Relaxed structures from a DFT study of P on Mo's site in free-standing monolayer 2H-MoTe2

They can include metastable forms and reference structures, such as a clean host or a free molecule. Learned potentials proposed many of the starting structures, and made any amorphous part.

A slab (Mo35PTe72, charge +2, net moment 1 μB), relaxed in r2SCAN+rVV10:
108
Lattice="21.2375 0 0 -10.6187 18.3922 0 0 0 20" pbc="T T F"
Te 10.621 14.24 8.088
Te -7.066 14.272 8.143
Te 7.067 14.272 8.143
Te -8.653 17.329 8.107
Te 8.658 17.331 8.108
Te -5.234 17.352 8.114
Te 5.235 17.355 8.12
Te 3.516 2.091 8.221
Te 7.08 2.055 8.19
Te 10.619 2.054 8.172
Te 14.157 2.055 8.192
Te 17.72 2.091 8.222
Te 5.298 5.13 8.215
Te 8.847 5.115 8.192
Te 12.393 5.115 8.192
Te 15.941 5.127 8.217
Te -1.753 5.157 8.197
Te 1.76 5.168 8.193
Te -3.542 8.186 8.206
Te 0.001 8.177 8.246
Te 3.545 8.189 8.207
Te 7.08 8.173 8.184
Te 10.62 8.166 8.178
Te 14.16 8.171 8.184
Te -5.305 11.231 8.18
Te -1.765 11.241 8.19
Te 1.768 11.242 8.19
Te 5.308 11.232 8.18
Te 8.843 11.215 8.174
Te 12.397 11.214 8.173
Te -3.534 14.296 8.189
Te 0.001 14.303 8.177
Te 3.536 14.297 8.189
Te -1.755 17.375 8.179
Te 1.755 17.375 8.178
Te 0.008 1.941 8.681
P 10.623 17.28 9.827
Mo 8.87 15.245 9.925
Mo 12.37 15.245 9.926
Mo 10.619 0.018 9.977
Mo 5.319 3.072 9.999
Mo 8.859 3.062 9.982
Mo 12.379 3.063 9.983
Mo 15.918 3.07 10.002
Mo 0.003 6.108 10.047
Mo 7.081 6.146 9.994
Mo 10.62 6.136 9.985
Mo 14.158 6.145 9.995
Mo -3.515 6.155 10.019
Mo 3.52 6.158 10.02
Mo -1.788 9.221 10.008
Mo 1.79 9.222 10.008
Mo 5.329 9.206 9.993
Mo 8.854 9.186 9.981
Mo 12.387 9.186 9.981
Mo 15.913 9.203 9.992
Mo -7.079 12.26 9.971
Mo -3.545 12.255 9.983
Mo 0.002 12.271 9.989
Mo 3.547 12.256 9.983
Mo 7.081 12.261 9.971
Mo 10.621 12.256 9.957
Mo -5.33 15.347 9.961
Mo -1.761 15.332 9.976
Mo 1.762 15.333 9.976
Mo 5.332 15.347 9.961
Mo -6.922 18.381 9.957
Mo -3.54 18.38 9.974
Mo 3.537 18.381 9.976
Mo 6.931 18.384 9.959
Mo -1.868 3.247 10.084
Mo 1.865 3.26 10.077
Te -8.757 17.408 11.671
Te 8.763 17.402 11.667
Te 3.573 2.043 11.802
Te 7.097 2.04 11.778
Te 10.619 2.047 11.789
Te 14.138 2.039 11.78
Te 17.662 2.041 11.81
Te 0.008 2.246 11.801
Te 5.321 5.124 11.793
Te 8.855 5.109 11.781
Te 12.384 5.11 11.783
Te 15.919 5.123 11.792
Te -3.558 8.21 11.806
Te 0.001 8.214 11.796
Te 3.562 8.213 11.806
Te 7.093 8.182 11.795
Te 10.62 8.172 11.786
Te 14.148 8.181 11.794
Te 8.855 11.235 11.765
Te 12.386 11.234 11.766
Te -5.319 11.25 11.784
Te -1.772 11.265 11.796
Te 1.775 11.266 11.797
Te 5.322 11.252 11.785
Te -7.098 14.307 11.763
Te -3.548 14.31 11.757
Te 0.001 14.316 11.784
Te 3.55 14.311 11.757
Te 7.101 14.307 11.763
Te 10.62 14.275 11.778
Te -5.252 17.347 11.81
Te 5.254 17.348 11.807
Te -1.759 17.375 11.773
Te 1.759 17.375 11.775
Te -1.79 5.217 11.909
Te 1.793 5.22 11.912

A slab (Mo35PTe72, charge +2, net moment 1 μB), relaxed in r2SCAN+rVV10:
108
Lattice="21.2375 0 0 -10.6187 18.3922 0 0 0 20" pbc="T T F"
Te 8.639 17.249 8.081
Te 1.784 5.168 8.249
Te 7.007 14.228 8.178
Te 5.207 17.346 8.178
Te -5.251 17.354 8.249
Te 7.102 2.05 8.294
Te 3.583 2.069 8.271
Te 10.621 2.054 8.28
Te 14.148 2.056 8.287
Te 17.69 2.086 8.257
Te 0.007 2.214 8.268
Te 5.326 5.126 8.294
Te 8.86 5.116 8.294
Te 12.389 5.117 8.294
Te 15.921 5.131 8.298
Te -1.786 5.173 8.267
Te -3.546 8.191 8.296
Te -0.003 8.182 8.31
Te 3.545 8.185 8.287
Te 7.089 8.171 8.281
Te 10.626 8.171 8.294
Te 14.158 8.174 8.297
Te -5.298 11.225 8.296
Te -1.769 11.24 8.294
Te 1.758 11.234 8.278
Te 5.294 11.212 8.267
Te 8.854 11.224 8.287
Te 12.404 11.223 8.299
Te -7.031 14.259 8.266
Te -3.534 14.299 8.31
Te -0.011 14.297 8.277
Te 3.513 14.29 8.278
Te 10.652 14.277 8.257
Te -8.698 17.291 8.268
Te -1.757 17.37 8.287
Te 1.739 17.371 8.268
P 10.519 18.334 9.363
Mo 8.772 15.201 9.981
Mo 5.334 15.341 10.026
Mo 6.932 18.388 9.982
Mo 3.677 0.038 10.08
Mo 10.622 0.014 10.082
Mo 5.326 3.075 10.087
Mo 8.865 3.069 10.089
Mo 12.383 3.068 10.085
Mo 15.939 3.068 10.077
Mo -1.816 3.162 10.095
Mo 1.872 3.166 10.08
Mo 0.002 6.11 10.091
Mo 3.537 6.146 10.086
Mo 7.09 6.142 10.089
Mo 10.624 6.134 10.095
Mo 14.155 6.136 10.098
Mo -3.536 6.153 10.097
Mo -1.78 9.205 10.098
Mo 1.781 9.207 10.089
Mo 5.323 9.192 10.082
Mo 8.849 9.189 10.085
Mo 12.391 9.19 10.098
Mo 15.923 9.193 10.1
Mo -3.538 12.247 10.098
Mo 3.537 12.239 10.07
Mo -7.058 12.254 10.096
Mo 0.004 12.264 10.088
Mo 7.053 12.264 10.057
Mo 10.625 12.27 10.076
Mo -8.789 15.238 10.094
Mo -5.327 15.34 10.091
Mo -1.754 15.332 10.089
Mo 1.749 15.335 10.07
Mo -3.527 18.381 10.086
Mo 3.529 18.369 10.057
Te 8.922 17.412 11.449
Te 0.04 2.112 11.786
Te 3.55 14.311 11.831
Te -8.769 17.37 11.786
Te 7.099 2.045 11.88
Te 10.626 2.048 11.892
Te 14.159 2.03 11.859
Te 17.697 2.016 11.858
Te 3.574 2.063 11.898
Te 5.32 5.125 11.88
Te 8.855 5.113 11.89
Te 12.389 5.106 11.893
Te 15.928 5.108 11.883
Te -1.781 5.154 11.919
Te 1.789 5.151 11.918
Te -3.543 8.186 11.903
Te 0.006 8.179 11.876
Te 3.551 8.186 11.886
Te 7.086 8.179 11.891
Te 10.616 8.176 11.893
Te 14.155 8.172 11.901
Te -5.301 11.231 11.903
Te -1.76 11.245 11.897
Te 1.775 11.246 11.888
Te 5.308 11.237 11.874
Te 8.837 11.247 11.859
Te 12.387 11.24 11.883
Te -7.046 14.273 11.919
Te -3.533 14.308 11.875
Te 0.008 14.306 11.888
Te 7.049 14.296 11.861
Te 10.594 14.318 11.858
Te 5.287 17.349 11.862
Te -5.263 17.366 11.918
Te -1.754 17.374 11.886
Te 1.767 17.37 11.874

A slab (Mo35PTe72, charge +2, net moment 1 μB), relaxed in r2SCAN+rVV10:
108
Lattice="21.2375 0 0 -10.6187 18.3922 0 0 0 20" pbc="T T F"
Te 10.617 14.225 8.089
Te -7.069 14.257 8.143
Te 7.067 14.257 8.143
Te -8.662 17.317 8.112
Te -5.239 17.341 8.121
Te 5.236 17.337 8.114
Te 8.657 17.316 8.111
Te 7.08 2.04 8.192
Te 10.618 2.039 8.171
Te 14.158 2.04 8.19
Te 3.519 2.076 8.219
Te 17.723 2.075 8.22
Te 1.754 5.143 8.198
Te 5.296 5.113 8.216
Te 8.845 5.1 8.191
Te 12.391 5.1 8.192
Te 15.94 5.115 8.215
Te -1.761 5.153 8.193
Te -3.545 8.174 8.207
Te -0.001 8.162 8.245
Te 3.542 8.171 8.207
Te 7.077 8.156 8.184
Te 10.618 8.15 8.178
Te 14.158 8.157 8.184
Te -5.309 11.217 8.179
Te -1.768 11.227 8.19
Te 1.765 11.226 8.19
Te 5.306 11.215 8.18
Te 8.84 11.199 8.173
Te 12.394 11.2 8.174
Te -3.537 14.283 8.189
Te -0.001 14.288 8.176
Te 3.535 14.281 8.189
Te -1.756 17.36 8.177
Te 1.756 17.36 8.178
Te -0.007 1.93 8.675
P 10.615 17.263 9.834
Mo 8.867 15.229 9.928
Mo 12.368 15.229 9.927
Mo 10.618 0.003 9.976
Mo 8.859 3.048 9.982
Mo 12.379 3.046 9.982
Mo 5.318 3.055 10.001
Mo 15.919 3.056 9.999
Mo -3.52 6.144 10.02
Mo -0.003 6.094 10.047
Mo 3.516 6.141 10.019
Mo 7.079 6.129 9.994
Mo 10.617 6.12 9.984
Mo 14.157 6.13 9.994
Mo -1.79 9.207 10.008
Mo 1.788 9.205 10.008
Mo 5.325 9.188 9.992
Mo 8.851 9.171 9.98
Mo 12.384 9.171 9.98
Mo 15.909 9.191 9.993
Mo -3.547 12.241 9.982
Mo 3.545 12.24 9.982
Mo 7.079 12.246 9.971
Mo 10.617 12.24 9.957
Mo 14.156 12.247 9.97
Mo -0.002 12.257 9.989
Mo -5.334 15.332 9.961
Mo -1.762 15.319 9.976
Mo 1.761 15.317 9.976
Mo 5.332 15.332 9.961
Mo -6.932 18.373 9.96
Mo -3.538 18.365 9.975
Mo 3.541 18.364 9.974
Mo 6.923 18.367 9.958
Mo -1.863 3.244 10.077
Mo 1.869 3.229 10.082
Te -8.763 17.386 11.671
Te 8.756 17.39 11.675
Te 3.576 2.027 11.811
Te 7.099 2.024 11.779
Te 10.619 2.032 11.788
Te 14.141 2.025 11.778
Te 17.666 2.029 11.803
Te -0.007 2.23 11.8
Te 5.319 5.108 11.793
Te 8.854 5.095 11.782
Te 12.383 5.094 11.781
Te 15.917 5.108 11.793
Te -3.562 8.199 11.806
Te -0.001 8.199 11.797
Te 3.558 8.195 11.806
Te 7.09 8.166 11.794
Te 10.618 8.157 11.785
Te 14.145 8.166 11.794
Te -5.322 11.237 11.784
Te 5.319 11.235 11.784
Te 8.852 11.219 11.765
Te 12.383 11.219 11.765
Te -1.775 11.252 11.796
Te 1.772 11.251 11.796
Te -7.101 14.291 11.764
Te -3.551 14.297 11.756
Te -0.001 14.301 11.783
Te 3.549 14.295 11.756
Te 7.098 14.291 11.764
Te 10.617 14.258 11.78
Te -5.255 17.333 11.807
Te 5.253 17.332 11.811
Te -1.759 17.36 11.774
Te 1.759 17.36 11.772
Te -1.793 5.205 11.911
Te 1.79 5.2 11.908

A slab (Mo35PTe72, net moment 1 μB), relaxed in r2SCAN+rVV10:
108
Lattice="21.2375 0 0 -10.6187 18.3922 0 0 0 20" pbc="T T F"
Te 17.67 2.063 8.123
Te 0.064 2.253 8.074
Te 8.697 17.213 8.074
Te 3.567 2.002 8.242
Te 10.612 2.043 8.217
Te 14.14 2.046 8.19
Te 5.317 5.108 8.222
Te 8.852 5.106 8.215
Te 12.385 5.115 8.208
Te 15.92 5.127 8.191
Te -1.784 5.154 8.156
Te 1.803 5.196 8.165
Te -3.544 8.192 8.206
Te -0.004 8.201 8.203
Te 3.547 8.201 8.193
Te 7.084 8.176 8.213
Te 10.626 8.18 8.218
Te 14.158 8.185 8.215
Te -5.305 11.248 8.235
Te 1.759 11.248 8.209
Te 5.293 11.225 8.196
Te 8.857 11.241 8.222
Te -1.776 11.254 8.218
Te 7.019 14.237 8.162
Te -0.014 14.308 8.22
Te 3.515 14.3 8.203
Te -1.772 17.367 8.234
Te 1.752 17.37 8.206
Te 5.262 17.364 8.158
Te 7.083 2.025 8.252
Te 12.407 11.252 8.251
Te -7.064 14.324 8.268
Te -3.551 14.315 8.274
Te 10.674 14.314 8.255
Te -5.312 17.353 8.271
Te -9.067 17.506 8.79
P 20.327 0.523 9.806
Mo 17.643 0.007 9.929
Mo 19.439 3.11 9.929
Mo 10.625 0.003 10.017
Mo 14.154 0 9.986
Mo 5.308 3.074 10.027
Mo 8.861 3.072 10.021
Mo 12.391 3.069 10
Mo 15.929 3.066 9.966
Mo 1.834 3.179 9.967
Mo -3.536 6.136 9.986
Mo -0.005 6.137 9.976
Mo 7.088 6.135 10.008
Mo 10.621 6.132 10.008
Mo 14.159 6.134 10
Mo 3.547 6.181 9.998
Mo -5.306 9.191 10.016
Mo -1.773 9.206 10.004
Mo 1.777 9.204 9.999
Mo 5.303 9.201 10.003
Mo 8.85 9.195 10.008
Mo 12.395 9.19 10.021
Mo -3.531 12.246 10.038
Mo 7.044 12.238 9.999
Mo -0.003 12.264 10.014
Mo 3.537 12.257 10
Mo 10.613 12.261 10.031
Mo 8.77 15.219 9.969
Mo -1.75 15.334 10.038
Mo 1.762 15.329 10.005
Mo 5.303 15.329 9.977
Mo 3.664 0.018 10.132
Mo -7.045 12.262 10.053
Mo -8.784 15.222 10.142
Mo -5.315 15.33 10.087
Mo -3.516 18.366 10.054
Te 0.08 2.084 11.683
Te 8.845 17.285 11.686
Te 14.172 2.046 11.778
Te 17.705 2.042 11.753
Te 3.542 2.104 11.838
Te 7.09 2.055 11.816
Te 10.633 2.051 11.808
Te -1.767 5.093 11.772
Te 5.311 5.136 11.8
Te 8.854 5.117 11.809
Te 12.394 5.109 11.798
Te 15.936 5.1 11.777
Te 1.777 5.172 11.793
Te -3.531 8.161 11.798
Te -0.001 8.174 11.783
Te 3.542 8.196 11.807
Te 7.078 8.178 11.799
Te 10.617 8.172 11.807
Te 14.163 8.163 11.81
Te -5.288 11.211 11.835
Te -1.755 11.229 11.82
Te 1.772 11.24 11.799
Te 5.294 11.231 11.806
Te 8.829 11.231 11.803
Te 12.388 11.23 11.818
Te -3.508 14.29 11.837
Te 0.018 14.301 11.819
Te 3.54 14.31 11.785
Te 7.025 14.271 11.8
Te 10.571 14.283 11.836
Te -1.732 17.371 11.839
Te 1.786 17.374 11.799
Te 5.323 17.38 11.772
Te -7.016 14.242 11.926
Te -8.702 17.29 11.922
Te -5.228 17.355 11.92

A slab (Mo35PTe72, net moment 3 μB), relaxed in r2SCAN+rVV10:
108
Lattice="21.2375 0 0 -10.6187 18.3922 0 0 0 20" pbc="T T F"
Te -7.015 14.271 8.149
Te 7.006 14.275 8.147
Te 7.079 2.043 8.221
Te 14.135 2.05 8.205
Te 0.067 2.136 8.2
Te 3.558 2.064 8.205
Te 10.611 2.053 8.206
Te 17.67 2.057 8.181
Te -1.775 5.11 8.199
Te 5.313 5.135 8.211
Te 8.847 5.121 8.203
Te 12.379 5.12 8.203
Te 15.92 5.113 8.215
Te 1.786 5.172 8.19
Te -3.538 8.172 8.201
Te -0.004 8.181 8.212
Te 3.541 8.203 8.193
Te 7.079 8.189 8.203
Te 10.616 8.189 8.211
Te 14.156 8.174 8.201
Te -5.295 11.222 8.205
Te -1.766 11.235 8.197
Te 1.762 11.244 8.2
Te 5.298 11.243 8.206
Te 12.399 11.249 8.213
Te 8.843 11.255 8.204
Te -3.525 14.298 8.219
Te -0.004 14.301 8.201
Te 3.513 14.309 8.206
Te 10.629 14.326 8.237
Te -5.263 17.347 8.173
Te 8.714 17.253 8.171
Te -1.759 17.369 8.194
Te 1.744 17.372 8.194
Te 5.257 17.377 8.2
Te -8.812 17.358 8.376
Mo 3.7 0.035 10.002
Mo 10.612 0.003 10
Mo 14.111 0.003 9.999
Mo 17.613 0.017 10
P 20.269 0.481 10.005
Mo 5.305 3.09 10.002
Mo 8.851 3.081 10
Mo 12.379 3.079 10
Mo 15.914 3.057 10.002
Mo 19.433 3.082 10.002
Mo 1.822 3.163 10.003
Mo -3.536 6.139 10.001
Mo -0.003 6.13 10.001
Mo 10.613 6.139 10
Mo 14.145 6.138 10.001
Mo 3.544 6.186 10.001
Mo 7.087 6.151 10
Mo -1.777 9.202 10
Mo 1.775 9.208 9.999
Mo 5.304 9.205 9.999
Mo 8.838 9.217 9.999
Mo 12.399 9.201 10
Mo 15.929 9.181 10.001
Mo -3.527 12.242 10
Mo -7.046 12.269 10
Mo -0.005 12.259 9.999
Mo 3.523 12.266 9.998
Mo 7.059 12.281 9.998
Mo 10.615 12.258 9.999
Mo -8.712 15.213 10.001
Mo 8.718 15.206 9.999
Mo -5.316 15.317 10.001
Mo -1.752 15.336 10
Mo 1.751 15.336 9.998
Mo 5.292 15.326 9.998
Mo -3.517 18.362 10.001
Te -8.812 17.356 11.629
Te 7.08 2.043 11.781
Te 14.134 2.048 11.796
Te 0.067 2.138 11.806
Te 3.558 2.064 11.8
Te 10.611 2.052 11.794
Te 17.67 2.055 11.823
Te -1.775 5.111 11.804
Te 5.313 5.136 11.791
Te 8.846 5.121 11.798
Te 12.378 5.119 11.798
Te 15.92 5.114 11.787
Te 1.787 5.174 11.813
Te -3.537 8.173 11.8
Te -0.003 8.182 11.788
Te 3.542 8.205 11.806
Te 7.078 8.19 11.796
Te 10.615 8.189 11.788
Te 14.156 8.175 11.8
Te -5.295 11.222 11.796
Te -1.765 11.236 11.802
Te 1.763 11.244 11.798
Te 5.298 11.244 11.79
Te 12.398 11.249 11.787
Te 8.842 11.256 11.794
Te -3.524 14.297 11.782
Te -0.003 14.301 11.798
Te 3.513 14.309 11.791
Te 7.005 14.274 11.849
Te 10.629 14.325 11.763
Te 8.711 17.249 11.832
Te -5.262 17.346 11.831
Te -1.758 17.369 11.806
Te 1.744 17.371 11.804
Te 5.255 17.375 11.798
Te -7.015 14.27 11.853

A slab (Mo35PTe72, net moment 1 μB), relaxed in r2SCAN+rVV10:
108
Lattice="21.2375 0 0 -10.6187 18.3922 0 0 0 20" pbc="T T F"
Te -0.003 2.216 8.15
Te -8.671 17.272 8.131
Te 10.617 2.051 8.25
Te 17.673 2.061 8.229
Te -1.783 5.172 8.212
Te 1.783 5.185 8.198
Te -3.542 8.192 8.238
Te 3.545 8.194 8.244
Te 7.081 8.176 8.249
Te 14.155 8.178 8.248
Te -5.289 11.222 8.242
Te -1.758 11.241 8.242
Te 1.769 11.243 8.242
Te 5.298 11.229 8.245
Te 12.395 11.239 8.249
Te -7.003 14.249 8.19
Te 0.008 14.299 8.243
Te 7.02 14.259 8.195
Te -5.222 17.341 8.194
Te 8.705 17.294 8.153
Te -1.742 17.367 8.242
Te 1.756 17.368 8.239
Te 5.251 17.355 8.213
Te 3.541 2.047 8.259
Te 7.086 2.044 8.252
Te 14.143 2.049 8.252
Te 5.31 5.118 8.256
Te 8.847 5.114 8.255
Te 12.38 5.117 8.25
Te 15.918 5.124 8.252
Te 0.001 8.195 8.255
Te 10.616 8.179 8.256
Te 8.845 11.24 8.253
Te -3.509 14.291 8.25
Te 3.525 14.299 8.254
Te 10.62 14.313 8.263
P -10.59 18.385 9.298
Mo 10.627 0.004 10.044
Mo 17.598 0.018 10.018
Mo 5.315 3.068 10.041
Mo 8.85 3.067 10.046
Mo 12.38 3.074 10.045
Mo 15.925 3.07 10.037
Mo 19.405 3.149 10.018
Mo 1.793 3.194 10.026
Mo 0.004 6.133 10.034
Mo 7.078 6.14 10.047
Mo 10.616 6.135 10.049
Mo 14.149 6.139 10.044
Mo -3.536 6.161 10.036
Mo 3.526 6.158 10.04
Mo -5.305 9.191 10.042
Mo -1.778 9.208 10.042
Mo 1.779 9.212 10.044
Mo 5.312 9.196 10.046
Mo 8.842 9.199 10.046
Mo 12.393 9.201 10.044
Mo -3.523 12.246 10.041
Mo -7.046 12.255 10.036
Mo 0.006 12.26 10.045
Mo 3.533 12.251 10.043
Mo 7.053 12.264 10.039
Mo 10.623 12.26 10.039
Mo -8.73 15.235 10.017
Mo 8.742 15.248 10.027
Mo -5.293 15.32 10.029
Mo -1.745 15.327 10.042
Mo 1.759 15.333 10.043
Mo 5.313 15.324 10.033
Mo -6.942 18.35 10.017
Mo -3.513 18.371 10.037
Mo 3.518 18.379 10.037
Te -0.008 2.089 11.715
Te -8.799 17.343 11.689
Te 8.81 17.357 11.715
Te 3.523 2.032 11.804
Te 7.078 2.035 11.831
Te 10.618 2.048 11.841
Te 14.154 2.043 11.828
Te 17.695 2.049 11.827
Te -1.776 5.143 11.843
Te 5.299 5.112 11.831
Te 8.844 5.111 11.842
Te 12.386 5.114 11.844
Te 15.929 5.118 11.827
Te -3.54 8.183 11.844
Te -0.001 8.183 11.825
Te 3.542 8.187 11.843
Te 7.08 8.178 11.846
Te 10.618 8.184 11.839
Te 14.157 8.178 11.841
Te -5.295 11.229 11.838
Te -1.761 11.24 11.844
Te 1.77 11.243 11.846
Te 5.303 11.235 11.841
Te 8.845 11.252 11.83
Te 12.398 11.251 11.83
Te -3.521 14.297 11.824
Te 0.007 14.301 11.844
Te 3.534 14.305 11.825
Te 10.625 14.333 11.799
Te -1.751 17.368 11.841
Te 1.765 17.37 11.844
Te 5.28 17.363 11.843
Te 1.771 5.158 11.866
Te -7.023 14.272 11.861
Te 7.037 14.28 11.869
Te -5.254 17.345 11.858

A slab (Mo35PTe72, charge +1, net moment 2 μB), relaxed in r2SCAN+rVV10:
108
Lattice="21.2375 0 0 -10.6187 18.3922 0 0 0 20" pbc="T T F"
Te 10.618 14.247 8.088
Te -8.638 17.312 8.06
Te -5.22 17.347 8.144
Te 5.219 17.347 8.143
Te 8.636 17.312 8.06
Te 7.081 2.049 8.214
Te 10.618 2.045 8.203
Te 14.155 2.049 8.214
Te -1.747 5.116 8.246
Te 1.746 5.116 8.247
Te 5.295 5.116 8.244
Te 8.844 5.108 8.214
Te 12.392 5.108 8.215
Te 15.941 5.116 8.244
Te -3.538 8.165 8.234
Te 3.537 8.165 8.233
Te 7.075 8.163 8.21
Te 10.618 8.159 8.199
Te 14.161 8.163 8.21
Te -5.301 11.218 8.197
Te -1.765 11.221 8.213
Te 1.764 11.221 8.213
Te 5.3 11.218 8.197
Te 8.84 11.211 8.186
Te 12.396 11.211 8.186
Te -7.058 14.264 8.16
Te -3.525 14.281 8.198
Te -0.001 14.286 8.2
Te 3.524 14.281 8.198
Te 7.056 14.264 8.16
Te -1.75 17.362 8.194
Te 1.748 17.362 8.194
Te 3.512 2.082 8.26
Te 17.723 2.082 8.261
Te -0.001 8.15 8.272
Te -0.001 1.814 8.781
P 10.617 17.364 9.773
Mo 8.871 15.266 9.915
Mo 12.364 15.266 9.915
Mo 5.324 3.061 10.028
Mo 8.855 3.06 10.005
Mo 12.381 3.06 10.005
Mo 15.912 3.062 10.028
Mo -3.521 6.141 10.049
Mo 3.52 6.142 10.049
Mo 7.082 6.135 10.018
Mo 10.618 6.129 10.006
Mo 14.155 6.135 10.018
Mo -1.786 9.203 10.032
Mo 1.785 9.202 10.032
Mo 5.319 9.196 10.013
Mo 8.853 9.185 9.997
Mo 12.383 9.184 9.997
Mo 15.917 9.196 10.013
Mo -3.542 12.246 9.999
Mo 3.541 12.246 9.999
Mo 7.076 12.248 9.982
Mo 14.16 12.248 9.982
Mo -0.001 12.254 10.009
Mo 10.618 12.263 9.961
Mo -5.31 15.329 9.971
Mo -1.764 15.321 9.994
Mo 1.762 15.321 9.994
Mo 5.309 15.33 9.971
Mo -6.941 18.359 9.966
Mo -3.516 18.374 9.993
Mo -0.001 18.39 9.998
Mo 3.515 18.374 9.993
Mo 6.939 18.359 9.966
Mo -1.838 3.206 10.136
Mo 1.837 3.205 10.136
Mo -0.001 6.099 10.084
Te -8.782 17.415 11.674
Te 8.78 17.414 11.674
Te 3.585 2.012 11.827
Te 7.103 2.027 11.802
Te 10.618 2.036 11.802
Te 14.133 2.026 11.802
Te 17.651 2.011 11.827
Te 5.322 5.111 11.818
Te 8.854 5.103 11.805
Te 12.381 5.103 11.805
Te 15.914 5.111 11.819
Te -3.56 8.199 11.829
Te -0.001 8.201 11.828
Te 3.559 8.199 11.83
Te 7.091 8.178 11.809
Te 10.618 8.171 11.801
Te 14.145 8.179 11.809
Te -5.321 11.247 11.799
Te 5.32 11.247 11.799
Te 8.857 11.241 11.774
Te 12.379 11.241 11.774
Te -1.775 11.252 11.814
Te 1.774 11.252 11.814
Te -7.107 14.314 11.753
Te -3.547 14.298 11.777
Te -0.001 14.302 11.797
Te 3.546 14.298 11.777
Te 7.106 14.314 11.753
Te 10.618 14.298 11.766
Te -5.251 17.335 11.806
Te 5.25 17.335 11.807
Te -1.756 17.359 11.796
Te 1.755 17.359 11.796
Te 0 2.223 11.91
Te -1.795 5.198 11.94
Te 1.793 5.198 11.94

A slab (Mo35PTe72, charge +1), relaxed in r2SCAN+rVV10:
108
Lattice="21.2375 0 0 -10.6187 18.3922 0 0 0 20" pbc="T T F"
Te -8.658 17.345 8.011
Te 8.584 17.286 8.014
Te 7.037 14.243 8.145
Te 10.621 14.241 8.052
Te 5.207 17.334 8.112
Te -5.235 17.366 8.135
Te 10.638 2.049 8.192
Te 3.542 2.104 8.193
Te 7.104 2.054 8.194
Te 14.19 2.054 8.22
Te 5.305 5.13 8.231
Te 8.859 5.116 8.202
Te 12.41 5.109 8.219
Te 15.959 5.104 8.245
Te -3.533 8.161 8.248
Te 3.534 8.169 8.227
Te 7.078 8.166 8.21
Te 10.627 8.161 8.194
Te 14.169 8.163 8.21
Te -5.306 11.23 8.197
Te -1.769 11.225 8.214
Te 1.759 11.22 8.215
Te 5.293 11.209 8.187
Te 8.841 11.207 8.176
Te 12.4 11.214 8.183
Te -7.076 14.287 8.151
Te -3.53 14.29 8.189
Te -0.005 14.288 8.192
Te 3.513 14.273 8.187
Te -1.744 17.364 8.178
Te 1.756 17.366 8.196
Te 17.783 2.069 8.318
Te -1.729 5.094 8.26
Te 1.759 5.136 8.262
Te 0 8.155 8.271
Te 0.045 1.837 8.714
P 10.569 17.396 9.665
Mo 3.641 0.024 9.933
Mo 10.615 12.276 9.946
Mo 8.87 15.249 9.876
Mo 12.323 15.316 9.881
Mo 10.618 0.004 9.987
Mo 5.334 3.062 9.996
Mo 8.875 3.07 9.991
Mo 12.401 3.052 10.003
Mo 15.937 3.066 10.048
Mo 7.097 6.133 10.009
Mo 10.627 6.132 10.002
Mo 14.177 6.136 10.021
Mo 3.54 6.155 10.046
Mo -1.775 9.21 10.037
Mo 1.784 9.201 10.034
Mo 5.313 9.197 10.011
Mo 8.863 9.188 9.991
Mo 12.387 9.186 9.995
Mo 15.914 9.206 10.014
Mo 3.544 12.244 9.994
Mo 7.07 12.234 9.972
Mo -3.546 12.258 9.997
Mo -0.006 12.261 10.007
Mo 14.151 12.269 9.977
Mo -5.319 15.344 9.953
Mo -1.764 15.33 9.984
Mo 1.759 15.316 9.987
Mo 5.295 15.333 9.957
Mo 6.906 18.313 9.968
Mo -3.506 18.382 9.973
Mo 3.544 18.37 9.989
Mo 1.888 3.152 10.081
Mo -3.515 6.123 10.055
Mo -0.014 6.118 10.092
Mo -1.739 3.206 10.188
Te 8.76 17.384 11.628
Te -8.867 17.542 11.612
Te 7.103 14.309 11.727
Te 10.614 14.321 11.743
Te -7.139 14.364 11.725
Te 3.612 2.03 11.813
Te 7.112 2.034 11.778
Te 10.626 2.038 11.795
Te 14.152 2.02 11.805
Te 17.697 1.986 11.829
Te 5.336 5.104 11.807
Te 8.865 5.104 11.799
Te 12.393 5.103 11.798
Te 15.927 5.111 11.834
Te -3.557 8.202 11.824
Te 0.006 8.209 11.839
Te 3.56 8.195 11.833
Te 7.096 8.178 11.799
Te 10.623 8.174 11.799
Te 14.149 8.184 11.811
Te 5.32 11.244 11.798
Te 8.861 11.246 11.765
Te -5.33 11.266 11.795
Te -1.78 11.263 11.815
Te 1.772 11.256 11.809
Te 12.375 11.254 11.765
Te -3.56 14.319 11.767
Te -0.007 14.31 11.793
Te 3.541 14.294 11.77
Te 5.235 17.313 11.823
Te -5.279 17.367 11.764
Te -1.761 17.367 11.786
Te 1.757 17.362 11.781
Te 1.797 5.154 11.903
Te 0.05 2.237 11.989
Te -1.786 5.218 11.957
